Relaxed structures: TiTl on amorphous HfO2

The learned potential PET-MAD made the oxide and the electrode by melting and quenching. DFT then relaxed the atoms toward forces of 0.1 eV/Å.

A periodic stack of oxide and electrode (Hf42O84Ti26Tl26), relaxed in r2SCAN:
178
Lattice="10.5 0 0 0 10.5 0 0 0 26.7934" pbc="T T T"
O 8.912 2.923 0.11
Hf 3.99 5.563 0.125
Hf 5.444 0.026 0.281
O 1.261 2.022 0.807
O 6.912 9.048 0.793
Hf 6.923 6.883 0.956
O 0.123 7.54 0.963
O 3.459 4.126 1.542
O 0.63 4.483 1.534
O 5.628 5.467 1.479
O 1.884 9.764 1.5
O 9.03 0.555 1.567
O 3.321 6.731 1.836
O 4.593 9.442 1.796
Hf 10.346 9.399 1.886
O 6.07 0.96 2.167
O 8.494 6.182 2.196
Hf 2.003 3.089 2.431
Hf 10.444 6.107 2.402
Hf 3.011 8.641 2.614
O 6.404 7.508 2.922
O 8.7 8.637 2.863
Hf 6.767 9.498 2.853
Hf 4.378 5.215 3.118
O 2.968 1.507 3.297
O 0.995 7.734 3.26
Hf 9.178 1.52 3.375
O 0.147 0.01 3.58
Hf 4.916 1.495 3.715
O 0.443 2.677 3.71
O 5.332 3.494 3.744
O 8.176 3.108 4.01
O 2.633 4.432 3.974
Hf 8.134 7.055 4.201
O 7.954 0.192 4.311
O 9.814 5.642 4.336
O 5.301 10.074 4.312
O 2.507 9.5 4.447
O 4.134 6.418 4.751
Hf 1.511 0.876 4.93
O 6.897 5.604 4.951
Hf 1.021 8.251 5.241
Hf 6.718 3.604 5.429
Hf 9.851 3.787 5.38
O 6.834 8.205 5.435
O 9.483 8.249 5.363
O 9.916 1.568 5.547
O 5.723 1.697 5.736
O 2.85 1.965 5.965
Hf 2.63 5.037 6.012
Hf 9.123 10.197 5.954
Hf 5.524 6.67 6.122
O 1.76 6.763 6.154
O 0.719 10.012 6.268
Hf 5.882 9.967 6.267
O 0.946 4.125 6.407
O 5.019 4.333 6.469
O 8.302 3.804 6.561
O 4.864 8.39 7.05
Ti 4.229 2.286 7.11
O 7.6 10.329 7.136
Ti 4.488 4.835 8.326
Ti 4.074 7.492 8.588
Tl 1.343 8.048 8.93
Tl 3.616 0.314 9.063
Tl 2.059 3.724 9.08
Tl 8.864 7.974 9.312
Tl 6.467 6.005 9.811
Tl 5.128 2.854 10.22
Tl 0.322 0.189 10.351
Tl 7.776 0.499 10.772
Ti 3.409 5.647 10.893
Tl 10.009 3.686 11.046
Tl 3.979 8.533 11.222
Ti 2.234 1.952 11.469
Tl 0.801 6.675 11.516
Ti 6.787 8.339 11.727
Ti 8.51 6.045 12.054
Ti 4.757 0.703 12.153
Ti 9.415 8.761 12.264
Tl 7.216 2.786 12.878
Tl 5.752 5.834 12.92
Ti 10.373 1.37 13.017
Ti 4.199 3.383 12.978
Ti 1.694 9.401 12.955
Tl 1.459 4.107 13.533
Ti 3.044 6.668 13.498
Ti 7.47 10.353 13.575
Ti 4.825 9.223 13.985
Ti 2.643 1.045 14.149
Ti 0.159 7.126 14.222
Ti 7.789 7.699 14.204
Ti 5.47 1.437 14.795
Ti 10.046 9.851 14.818
Tl 8.935 4.792 14.93
Ti 5.947 4.027 15.234
Ti 2.255 8.613 15.449
Ti 8.1 1.87 15.616
Tl 5.142 7.003 15.724
Tl 0.49 1.956 15.978
Ti 7.043 9.915 16.121
Tl 2.295 5.657 16.222
Tl 3.47 2.844 16.885
Tl 9.7 7.816 16.879
Tl 4.196 10.188 16.861
Ti 6.142 1.878 17.551
Ti 9.048 0.317 17.813
Tl 1.323 10.178 17.89
Tl 8.945 3.592 18.032
Tl 5.924 4.987 18.038
Tl 6.844 7.911 18.204
Tl 1.807 7.09 18.967
O 6.087 1.699 19.494
O 8.616 0.036 19.782
Hf 4.401 2.574 20.288
O 0.353 5.132 20.398
O 6.021 8.976 20.408
O 3.169 4.249 20.525
O 7.826 6.615 20.565
Hf 6.776 0.224 20.681
Hf 1.291 3.423 20.738
O 5.113 6.505 20.707
O 2.691 1.778 20.937
Hf 10.321 10.424 20.855
O 10.436 1.937 21.124
O 1.726 9.828 21.31
O 5.524 3.804 21.516
Hf 9.391 5.917 21.464
O 10.041 8.351 21.595
O 4.958 0.808 21.729
Hf 6.472 7.545 21.707
Hf 4.17 5.415 21.955
O 7.5 1.468 22.184
O 8.831 4.04 22.159
Hf 1.512 8.03 22.309
Hf 3.154 0.329 22.375
O 2.448 6.271 22.519
Hf 7.016 3.327 22.696
O 1.177 3.483 22.72
O 7.223 9.447 22.66
O 9.867 0.22 22.85
O 3.308 8.904 23.045
O 8.145 6.953 23.114
Hf 9.985 2.294 23.221
O 0.075 6.188 23.181
O 5.163 6.907 23.295
O 3.608 4.214 23.621
Hf 9.133 8.804 23.562
Hf 6.796 0.492 24.027
O 0.72 8.668 23.996
O 5.702 2.309 24.095
Hf 1.64 5.04 24.058
O 2.762 1.164 24.166
O 7.239 4.589 24.237
O 8.231 2.17 24.418
O 10.103 3.985 24.562
Hf 8.961 5.81 24.691
Hf 4.247 8.043 24.735
Hf 3.904 2.753 24.969
O 8.315 10.084 24.956
O 5.382 9.789 25.051
O 0.254 1.619 25.27
O 2.799 6.559 25.348
O 9.323 7.698 25.302
O 2.268 3.818 25.723
O 0.434 5.756 25.803
O 2.616 9.085 25.819
Hf 7.121 3.505 25.913
Hf 0.86 7.804 25.898
O 5.121 3.953 26.15
Hf 1.899 0.453 26.25
Hf 9.035 0.901 26.313
O 6.862 1.304 26.302
O 5.258 7.082 26.298
O 7.855 5.458 26.446
Hf 0.328 3.574 26.481
O 3.816 1.21 26.577
O 0.048 9.887 26.587

A periodic stack of oxide and electrode (Hf42O84Ti26Tl26), relaxed in r2SCAN:
178
Lattice="10.5 0 0 0 10.5 0 0 0 27.0981" pbc="T T T"
O 0.933 0.928 0.126
O 6.768 8.854 0.063
Hf 5.559 3.114 0.256
Hf 7.809 0.086 0.422
O 9.396 8.037 0.356
O 4.777 1.231 0.597
O 7.359 2.005 0.742
O 1.186 5.729 0.908
Hf 2.624 7.432 0.898
O 3.973 9.055 1.016
O 3.972 3.484 1.48
O 9.441 10.43 1.701
O 4.306 6.635 1.823
O 7.092 6.828 1.754
Hf 5.675 8.338 1.792
O 2.51 0.882 1.883
O 9.699 3.16 1.858
O 6.297 4.093 1.958
Hf 0.479 1.39 2.051
O 1.413 8.45 2.056
O 6.816 9.982 2.226
Hf 10.001 8.415 2.34
Hf 0.388 4.815 2.567
Hf 4.213 1.624 2.657
Hf 7.752 2.873 2.674
O 9.521 6.39 2.66
Hf 4.335 4.889 2.875
O 1.219 2.968 3.216
O 2.36 5.393 3.32
O 6.21 1.65 3.425
Hf 7.605 6.547 3.734
O 0.624 0.336 3.822
O 5.988 8.069 3.902
O 8.534 8.555 3.857
O 8.682 1.505 4.032
O 3.807 3.113 4.01
O 8.255 4.441 3.969
O 3.791 0.237 4.088
Hf 7.319 10.42 4.191
O 0.575 8.103 4.341
O 5.714 5.365 4.355
O 0.388 5.033 4.704
O 3.165 7.886 4.7
Hf 2.114 9.714 4.836
Hf 2.016 3.404 5.011
Hf 1.786 6.459 5.245
Hf 10.135 1.009 5.494
O 8.579 6.587 5.558
Hf 4.883 8.404 5.639
O 5.912 10.285 5.632
O 2.242 1.56 5.75
Hf 9.027 4.566 5.797
Hf 9.759 8.315 5.828
O 8.664 10.16 5.824
O 10.308 2.95 6.013
O 2.969 4.98 5.962
Hf 4.287 1.108 6.059
O 0.642 9.89 6.244
Hf 5.382 4.833 6.305
O 3.472 9.688 6.429
O 4.838 2.922 6.537
O 7.283 4.388 6.653
O 5.239 6.848 6.712
O 0.564 7.027 6.679
Tl 4.397 0.799 9.104
Tl 8.816 1.81 9.203
Tl 1.124 0.016 9.911
Tl 8.411 9.231 9.89
Tl 4.923 4.103 10.117
Tl 0.753 5.905 10.088
Tl 6.063 6.945 10.108
Tl 3.101 8.321 11.18
Tl 6.816 1.928 11.511
Ti 0.14 8.267 11.76
Ti 5.957 9.474 11.838
Tl 3.634 1.097 11.901
Tl 10.204 2.575 12.291
Tl 2.388 4.355 12.274
Ti 8.151 7.661 12.27
Tl 7.354 4.952 12.487
Ti 8.632 10.388 12.862
Ti 1.045 10.438 13.021
Ti 4.637 6.507 13.055
Ti 10.384 5.825 13.259
Ti 4.895 3.457 13.37
Ti 1.965 7.313 13.69
Ti 3.974 9.431 13.793
Ti 5.811 0.814 14.04
Ti 6.341 8.335 14.317
Ti 9.992 8.505 14.387
Ti 2.89 1.616 14.589
Tl 7.936 2.84 14.961
Ti 3.108 4.992 14.982
Ti 10.338 0.892 15.132
Tl 0.592 3.575 15.22
Ti 5.876 5.377 15.193
Tl 8.496 6.283 15.325
Ti 4.008 7.426 15.631
Tl 1.907 9.458 15.743
Tl 7.95 10.012 15.877
Ti 0.838 6.351 16.025
Tl 4.905 2.796 16.271
Ti 5.069 9.94 16.448
Ti 6.463 7.446 17.151
Ti 7.391 4.668 17.619
Tl 4.25 5.668 17.813
Tl 2.973 0.934 17.894
Tl 7.192 1.629 17.973
Tl 10.247 10.136 18.101
Tl 1.636 3.83 18.19
Tl 9.278 6.901 18.217
Tl 1.988 7.852 18.567
Ti 7.434 9.397 18.783
Ti 4.777 8.696 19.088
Ti 5.429 3.623 19.267
Ti 6.478 6.287 19.727
O 9.678 2.484 20.14
O 5.101 2.172 20.548
Hf 8.777 4.431 20.468
O 7.929 9.673 20.633
Hf 8.207 1.244 20.77
O 2.299 2.824 20.825
O 4.341 9.92 20.783
O 5.404 4.747 20.936
O 5.214 7.487 20.897
Hf 3.367 1.158 21.112
O 7.876 6.139 21.223
O 7.568 3.15 21.41
O 2.411 5.935 21.391
O 1.454 0.399 21.502
O 0.041 4.51 21.519
Hf 6.106 9.366 21.481
Hf 0.601 2.438 21.623
Hf 4.205 6.08 21.958
O 10.059 7.587 22.037
O 6.75 0.769 22.334
Hf 5.7 3 22.344
O 9.495 0.959 22.356
Hf 0.379 9.488 22.549
Hf 0.855 6.077 22.628
O 4.009 1.882 22.928
O 1.918 8.16 22.874
Hf 8.293 7.127 23.055
O 6.564 8.379 23.222
O 4.419 4.385 23.292
O 1.215 2.368 23.535
O 9.421 5.482 23.642
O 9.091 9.235 23.653
O 6.855 5.543 23.831
O 4.262 6.968 23.87
Hf 8.029 0.963 24.042
O 6.895 2.748 24.046
O 1.875 5.03 24.069
Hf 2.934 3.113 24.34
O 0.867 10.061 24.443
O 9.27 2.482 24.768
Hf 8.254 4.261 24.769
Hf 2.636 8.065 24.766
O 0.584 7.204 24.88
Hf 5.197 5.447 25.005
O 8.191 7.628 25.219
Hf 5.988 8.76 25.179
O 4.112 9.374 25.308
O 6.792 0.113 25.367
Hf 0.542 1.532 25.369
O 2.75 1.404 25.474
Hf 9.967 8.785 25.557
O 4.347 3.765 25.809
O 9.251 0.213 25.942
O 1.212 3.432 25.938
Hf 0.929 5.37 25.981
O 2.841 6.485 26.137
O 5.812 6.942 26.184
O 6.819 4.609 26.297
O 9.319 5.286 26.319
O 1.843 8.879 26.567
Hf 7.819 6.616 26.943
Hf 2.969 0.174 27.063

A periodic stack of oxide and electrode (Hf42O84Ti26Tl26), relaxed in r2SCAN:
178
Lattice="10.5 0 0 0 10.5 0 0 0 26.8524" pbc="T T T"
O 6.001 0.381 0.05
Hf 2.383 9.498 0.092
O 0.704 0.098 0.193
Hf 0.778 3.68 0.377
O 7.468 2.466 0.705
Hf 5.632 9.036 0.903
O 9.214 5.633 1.114
O 6.665 4.945 1.175
O 4.403 2.305 1.347
O 9.9 2.58 1.301
O 1.429 5.548 1.269
Hf 9.774 0.306 1.569
O 4.012 5.656 1.587
O 7.032 7.508 1.614
O 9.508 8.764 1.704
O 3.57 10.159 1.666
Hf 6.193 1.386 1.837
O 1.693 8.406 1.766
O 2.088 3.207 1.947
Hf 0.074 7.058 2.026
Hf 8.322 3.877 2.051
O 7.009 10.021 2.145
O 4.698 8.007 2.45
Hf 5.776 6.177 2.616
O 1 0.584 2.654
Hf 3.047 1.576 2.893
Hf 2.79 4.847 3.053
O 7.585 2.147 3.243
Hf 2.986 8.66 3.301
Hf 7.938 8.717 3.41
O 5.015 0.979 3.47
O 1.905 6.732 3.542
O 9.674 4.329 3.554
O 7.043 4.751 3.559
O 9.414 7.134 3.715
O 9.274 10.391 3.728
O 3.865 3.221 4.024
O 4.552 5.614 4.228
O 6.803 7.243 4.241
O 2.889 10.475 4.264
Hf 0.703 0.197 4.6
O 1.581 2.112 4.645
O 6.948 9.981 4.849
O 1.737 4.643 4.871
O 1.175 8.718 4.934
Hf 8.002 1.243 5.048
Hf 8.3 5.785 4.959
O 4.385 8.548 5.006
Hf 5.946 3.786 5.12
Hf 4.876 0.024 5.233
Hf 10.374 3.512 5.29
Hf 1.24 6.702 5.515
O 9.915 1.455 5.637
O 8.222 3.482 5.553
O 6.133 1.818 5.749
Hf 4.894 6.828 5.92
Hf 2.838 3.109 6.033
O 10.073 5.52 5.958
O 6.566 5.48 6.061
O 2.989 6.569 6.34
O 3.72 1.332 6.393
O 4.606 3.855 6.581
O 1.074 3.396 7.074
Tl 8.444 7.846 7.5
Ti 5.267 1.909 7.636
Tl 5.11 9.556 8.191
Tl 7.974 0.437 8.374
Tl 2.07 9.31 8.526
Tl 7.593 3.495 8.57
Ti 0.853 3.808 8.905
Tl 5.551 6.484 8.946
Tl 0.75 6.591 8.983
Tl 3.584 3.104 9.567
Tl 0.217 1.221 9.756
Ti 9.877 8.959 9.981
Ti 8.392 6.2 10.239
Ti 7.174 8.817 10.26
Ti 5.808 1.064 10.59
Ti 2.795 0.615 10.836
Ti 5.966 4.098 10.913
Ti 9.111 3.27 10.977
Tl 4.327 8.745 11.02
Ti 3.273 5.618 11.244
Ti 8.421 0.362 11.422
Ti 0.154 5.43 11.594
Ti 1.538 3.201 11.724
Ti 6.147 6.795 11.914
Tl 1.409 8.162 11.88
Ti 4.181 2.351 12.393
Ti 8.627 8.053 12.401
Ti 0.679 0.501 12.64
Ti 7.939 5.051 12.636
Ti 6.951 2.372 12.781
Ti 6.334 9.792 12.912
Ti 4.873 4.84 13.349
Ti 10.007 3.253 13.546
Ti 3.401 10.376 13.516
Ti 3.95 7.38 13.555
Ti 1.937 5.301 13.705
Tl 8.75 0.348 14.236
Tl 2.163 2.484 14.538
Tl 9.78 6.257 14.52
Ti 6.762 6.968 14.502
Tl 1.562 8.35 15.001
Tl 5.337 1.553 15.062
Tl 7.098 4.125 15.336
Tl 5.175 9.089 15.56
Tl 4.213 5.865 16.072
Tl 8.338 8.637 16.348
Tl 0.664 0.459 16.489
Tl 10.081 3.637 16.59
Tl 7.789 1.353 17.242
Tl 1.28 6.006 17.316
Tl 3.461 3.053 17.555
Tl 3.127 8.625 17.898
O 3.879 3.811 20.291
O 0.657 6.146 20.263
O 3.735 7.394 20.358
O 0.474 9.602 20.573
O 0.954 2.479 20.65
O 6.257 5.682 20.748
O 9.03 4.114 20.848
O 6.145 2.201 21.007
Hf 0.489 4.326 21.149
Hf 4.14 5.588 21.182
O 8.719 7.786 21.243
Hf 0.21 7.754 21.271
Hf 0.212 0.823 21.464
Hf 7.226 3.964 21.49
O 6.014 9.325 21.506
O 3.256 0.406 21.64
O 8.773 0.852 21.705
Hf 4.213 2.436 21.726
Hf 3.896 8.861 21.709
Hf 6.941 7.364 21.81
O 2.384 5.013 22.195
Hf 6.848 0.663 22.297
O 1.965 8.311 22.448
O 5.081 4.204 22.622
O 4.847 7.023 22.653
O 7.614 5.482 22.984
O 0.17 4.089 23.144
O 5.08 1.206 23.178
O 10.425 6.792 23.182
O 1.016 0.949 23.306
O 7.333 2.867 23.303
O 3.072 2.693 23.66
O 6.968 8.052 23.714
O 4.16 9.257 23.738
Hf 3.11 0.547 23.822
Hf 2.015 4.407 24.09
O 7.38 0.164 24.213
Hf 6.242 4.327 24.309
Hf 9.389 5.322 24.259
Hf 1.207 7.92 24.306
O 10.04 9.341 24.307
O 2.778 6.423 24.612
Hf 5.114 7.705 24.59
O 1.906 9.726 24.915
Hf 8.243 8.999 25.049
Hf 0.121 0.763 25.17
O 9.318 2.21 25.159
O 5.636 5.917 25.45
O 8.918 7.032 25.442
O 5.626 2.839 25.502
O 7.931 4.597 25.514
O 0.466 4.916 25.525
Hf 7.473 1.667 25.654
O 3.553 0.637 25.862
O 1.512 2.336 25.932
O 2.997 4.355 26.09
O 6.601 8.23 26.153
Hf 3.838 2.499 26.332
O 8.746 0.05 26.439
O 1.375 7.663 26.353
O 4.035 8.105 26.52
Hf 2.866 6.279 26.759
Hf 7.5 6.258 26.75

A periodic stack of oxide and electrode (Hf42O84Ti26Tl26), relaxed in r2SCAN:
178
Lattice="10.5 0 0 0 10.5 0 0 0 26.7754" pbc="T T T"
O 8.844 0.947 0.013
O 4.605 0.388 0.068
O 9.224 8.818 0.143
Hf 7.923 7 0.18
Hf 3.059 1.823 0.255
Hf 3.352 7.384 0.577
O 1.113 1.228 0.709
O 4.498 5.698 0.936
O 9.053 3.12 1.074
O 7.061 10.189 1.149
O 9.555 6.192 1.247
O 2.728 9.241 1.217
O 5.751 2.827 1.268
O 7.047 5.385 1.344
O 1.713 6.319 1.304
O 5.073 8.049 1.533
Hf 7.59 1.76 1.629
Hf 5.024 10.044 1.79
O 3.035 3.636 2.015
O 0.409 9.536 1.97
Hf 8.897 9.339 2.144
O 3.416 1.109 2.24
Hf 8.83 4.68 2.405
O 7.627 7.761 2.391
Hf 5.609 6.267 2.661
O 8.746 0.646 2.992
O 5.937 0.979 3.022
Hf 4.619 2.799 2.998
Hf 2.124 5.252 2.968
O 0.222 4.192 3.108
Hf 2.048 10.213 3.077
O 7.644 3.135 3.166
O 3.586 6.635 3.283
O 5.466 4.508 3.669
O 4.146 9.695 3.674
O 8.131 5.65 4.043
O 1.106 1.133 4.102
O 9.498 8.703 4.133
O 5.778 7.322 4.452
Hf 0.556 2.951 4.641
O 1.206 6.345 4.603
Hf 7.766 7.55 4.56
O 2.411 3.975 4.713
O 1.949 8.912 4.693
O 7.213 9.594 4.799
Hf 5.556 0.289 5.02
Hf 8.817 0.425 5.036
O 5.028 2.3 4.987
Hf 3.884 7.99 5.007
O 9.185 2.419 5.067
Hf 7.016 3.25 5.072
Hf 0.334 8.17 5.664
O 7.156 1.331 5.848
Hf 2.014 5.347 6.177
O 4.64 9.46 6.199
O 3.487 6.62 6.343
O 10.205 10.127 6.309
O 0.291 4.08 6.375
O 8.694 7.273 6.387
O 7.6 4.41 6.514
O 0.6 6.586 6.988
Hf 9.267 5.266 7.121
Ti 8.433 8.084 8.249
Ti 10.483 10.036 8.225
Ti 0.514 7.441 8.731
Tl 4.744 9.507 8.704
Tl 6.228 6.269 8.859
Tl 7.945 0.261 9.502
Tl 8.845 3.234 9.496
Tl 1.517 4.259 9.565
Tl 3.47 6.746 9.598
Tl 3.868 2.237 10.099
Ti 9.005 6.051 10.081
Ti 2.102 9.253 10.296
Ti 9.8 8.614 10.708
Ti 5.778 0.072 11.191
Tl 0.201 0.9 11.259
Tl 6.497 4.536 11.404
Ti 1.199 6.706 11.417
Tl 7.017 7.941 11.37
Ti 7.863 1.976 12.037
Tl 3.354 4.714 12.265
Tl 10.193 4.29 12.434
Tl 3.444 0.159 12.644
Ti 3.623 7.747 12.653
Ti 0.994 8.997 12.89
Ti 5.281 2.382 12.959
Ti 9.424 7.182 13.08
Ti 8.457 9.808 13.079
Ti 5.744 9.246 13.81
Ti 9.826 1.478 14.023
Ti 7.82 3.754 14.209
Tl 6.812 6.465 14.214
Ti 1.69 6.689 14.214
Ti 1.797 1.73 14.285
Tl 7.019 1.15 14.964
Ti 2.772 9.251 15.04
Ti 10.401 9.2 15.09
Ti 4.047 1.448 15.328
Tl 3.054 4.23 15.29
Ti 4.308 7.108 15.328
Tl 10.418 3.757 15.562
Ti 7.954 9.026 15.725
Tl 9.609 6.531 16.046
Tl 5.899 4.039 16.228
Tl 5.132 9.568 16.782
Tl 1.244 0.604 16.869
Tl 2.003 7.513 17.164
Ti 8.977 0.719 17.326
Ti 10.07 8.815 17.917
Tl 7.079 7.574 18.185
Tl 3.72 1.796 18.277
Tl 1.378 4.511 18.301
Tl 4.424 5.734 18.344
O 8.623 1.37 19.083
O 0.042 8.945 19.823
Hf 10.101 0.398 20.23
O 7.833 4.003 20.433
O 0.52 5.474 20.633
O 5.548 2.047 20.711
Hf 7.52 2.132 20.692
O 2.67 3.76 20.876
O 2.772 7.475 20.944
O 5.825 8.907 20.929
O 5.529 5.639 21.109
Hf 0.169 7.339 21.124
O 8.628 7.346 21.218
O 8.455 10.453 21.281
O 9.897 2.285 21.4
Hf 3.583 5.601 21.376
O 3.107 0.229 21.452
Hf 3.77 2.171 21.549
Hf 7.418 5.502 21.642
Hf 4.015 8.895 21.762
Hf 0.602 3.953 21.941
O 0.435 0.112 22.217
Hf 7.346 8.818 22.186
O 7.397 1.758 22.725
O 9.586 4.91 22.86
O 4.414 3.557 22.952
O 2.132 5.255 22.969
O 4.09 6.959 23.001
O 0.647 7.625 22.972
O 1.85 2.544 23.065
O 7.088 7.01 23.131
Hf 9.304 0.97 23.187
O 7.027 4.311 23.218
O 5.545 9.049 23.444
Hf 1.917 0.53 23.537
O 2.881 9.211 23.544
O 4.169 1.135 23.591
O 8.345 9.784 23.847
Hf 6.005 2.55 23.987
Hf 2.254 7.24 24.019
O 9.386 2.61 24.388
Hf 2.984 4.021 24.503
Hf 5.615 7.014 24.488
Hf 8.562 4.645 24.596
O 0.193 0.444 24.875
Hf 4.533 10.117 24.915
O 6.327 0.705 25.037
O 4.636 5.263 24.982
O 2.141 5.705 25.446
O 9.215 6.588 25.41
O 7.074 3.311 25.54
O 4.028 8.008 25.533
O 2.567 0.231 25.571
O 6.922 5.802 25.646
O 4.355 2.933 25.746
O 1.816 2.926 25.782
Hf 7.77 10.04 25.79
O 10.186 4.377 25.937
O 1.346 8.01 25.879
O 6.695 8.332 25.879
Hf 10.291 2.379 26.253
Hf 0.396 6.158 26.466
Hf 5.659 4.393 26.612
Hf 0.898 9.819 26.708

A periodic stack of oxide and electrode (Hf42O84Ti26Tl26), relaxed in r2SCAN:
178
Lattice="10.5 0 0 0 10.5 0 0 0 26.9975" pbc="T T T"
Hf 2.189 4.639 0.066
Hf 1.284 1.315 0.225
O 8.054 5.197 0.544
O 9.838 2.113 0.636
Hf 0.11 8.568 0.575
Hf 7.971 1.119 0.745
O 5.813 1.775 0.967
O 0.226 4.654 1.006
O 1.462 10.05 1.117
O 9.26 9.914 1.319
O 1.709 7.617 1.49
O 4.196 9.587 1.639
O 6.986 7.261 1.681
O 5.751 4.537 1.818
O 2.58 5.26 1.849
O 6.886 10.076 1.818
O 1.548 2.36 1.983
O 9.828 7.423 2.107
O 7.961 2.917 2.167
Hf 10.025 3.146 2.535
Hf 7.542 5.37 2.554
Hf 0.967 6.065 2.732
Hf 8.254 8.635 2.745
Hf 2.481 9.086 2.734
Hf 5.769 2.778 2.906
O 4.181 1.31 3.108
Hf 5.474 10.24 3.238
O 9.491 4.988 3.306
O 1.652 0.18 3.747
Hf 2.49 2.258 3.753
O 1.255 4.037 3.93
O 7.941 6.801 3.963
O 6.599 1.353 4.117
O 9.609 1.954 4.06
O 4.189 3.529 4.07
O 1.661 7.59 4.053
O 4.085 9.016 4.129
O 6.866 4.133 4.236
O 9.286 9.476 4.282
O 6.711 9.019 4.365
Hf 0.081 0.423 5.057
Hf 8.908 5.818 5.412
Hf 7.81 2.45 5.487
O 1.442 2.033 5.563
Hf 4.942 4.322 5.74
O 0.408 5.945 5.678
O 5.495 6.199 5.702
Hf 4.981 8.081 5.737
O 9.187 3.895 6.042
Hf 8.001 9.245 6.026
Hf 1.127 3.997 6.07
O 8.652 0.708 6.225
Hf 1.373 7.761 6.162
O 3.011 4.385 6.359
O 0.593 9.509 6.354
O 6.229 3.044 6.537
O 8.777 7.473 6.478
O 3.232 7.923 6.595
O 6.229 9.04 6.896
Tl 0.912 4.208 9.221
Tl 1.201 7.271 9.36
Tl 9.543 9.954 9.41
Tl 6.951 8.167 10.017
Tl 3.356 2.613 10.254
Tl 9.271 2.317 10.433
Tl 7.318 5.084 10.377
Tl 2.079 10.281 10.506
Tl 3.917 7.827 11.11
Ti 4.928 0.185 11.306
Ti 9.99 5.567 11.541
Ti 2.187 5.639 11.932
Tl 6.396 2.703 11.954
Ti 1.037 3.428 12.399
Tl 8.045 10.237 12.516
Tl 0.517 8.245 12.615
Ti 5.07 5.386 12.722
Ti 0.196 0.764 12.857
Ti 3.734 2.507 13.145
Ti 9.075 3.084 13.33
Tl 7.855 6.303 13.326
Ti 5.641 8.591 13.253
Ti 3.167 10.256 13.419
Ti 5.66 0.675 13.956
Ti 0.355 5.469 14.122
Tl 3.077 7.33 14.223
Ti 3.146 4.55 14.541
Ti 5.878 3.601 14.731
Ti 0.961 2.512 14.851
Ti 9.036 0.989 15.198
Ti 7.435 9.024 15.166
Ti 5.715 6.513 15.267
Tl 1.241 10.083 15.573
Ti 3.707 1.818 15.746
Ti 4.546 9.32 15.736
Tl 8.828 6.59 16.194
Tl 8.659 3.487 16.486
Tl 6.462 0.985 16.701
Tl 1.499 4.588 16.906
Tl 4.595 4.303 17.12
Tl 3.637 7.22 17.529
Tl 0.713 7.845 17.607
Tl 6.479 8.171 17.727
Tl 0.544 1.701 17.887
Tl 9.035 9.923 17.863
Ti 7.029 5.347 18.162
Tl 3.775 0.298 18.277
Ti 9.907 5.128 18.72
Ti 5.741 2.564 19
Ti 2.819 2.915 19.128
O 8.283 5.859 19.572
Ti 5.049 5.613 19.748
Ti 2.458 5.731 19.726
O 0.471 5.897 20.342
O 9.462 3.681 20.37
Hf 7.443 7.546 20.529
O 6.656 2.151 20.61
O 0.473 9.809 20.622
O 5.442 7.31 20.801
O 2.664 7.582 20.792
Hf 7.566 4.144 20.931
O 7.265 9.683 20.989
O 2.211 2.433 21.115
Hf 0.741 3.951 21.16
O 9.242 8.138 21.232
Hf 0.737 7.789 21.318
Hf 1.903 0.385 21.523
O 5.498 4.671 21.496
O 3.808 10.061 21.52
Hf 5.729 0.531 21.67
Hf 3.874 3.637 21.829
O 2.438 5.199 21.848
Hf 9.108 10.081 21.877
O 7.647 6.031 22.021
Hf 4.158 8.065 22.122
O 10.46 1.167 22.391
O 4.798 1.991 22.777
O 1.387 9.283 22.775
O 7.554 3.589 22.938
O 7.461 0.667 23.074
O 0.372 6.752 23.06
O 0.654 3.888 23.188
O 5.549 9.316 23.163
O 5.089 6.59 23.516
O 2.419 1.065 23.739
Hf 6.756 5.425 23.697
O 9.031 9.141 23.669
O 3.204 3.892 23.846
O 2.903 7.585 23.772
Hf 1.855 5.524 23.894
Hf 0.539 2.079 24.104
Hf 7.314 2.222 24.461
O 7.42 7.44 24.486
Hf 7.106 9.507 24.471
Hf 9.581 7.178 24.596
Hf 1.908 9.552 24.67
Hf 3.944 2.248 24.771
O 9.296 2.652 24.81
O 5.786 3.614 24.762
O 8.37 5.379 25.042
O 5.519 0.95 25.169
Hf 4.34 7.274 25.262
O 0.357 5.475 25.422
O 0.587 0.434 25.498
O 0.711 8.243 25.543
O 2.904 5.971 25.744
O 3.548 9.102 25.784
O 7.824 0.348 25.893
O 1.266 3.038 25.957
O 5.654 5.862 26.127
O 5.96 8.664 26.16
Hf 9.474 4.116 26.326
O 3.199 1.054 26.429
O 7.567 2.907 26.459
O 9.021 7.797 26.481
O 3.885 3.526 26.631
Hf 7.259 6.96 26.732
Hf 5.84 3.906 26.897
Hf 4.813 10.377 26.874
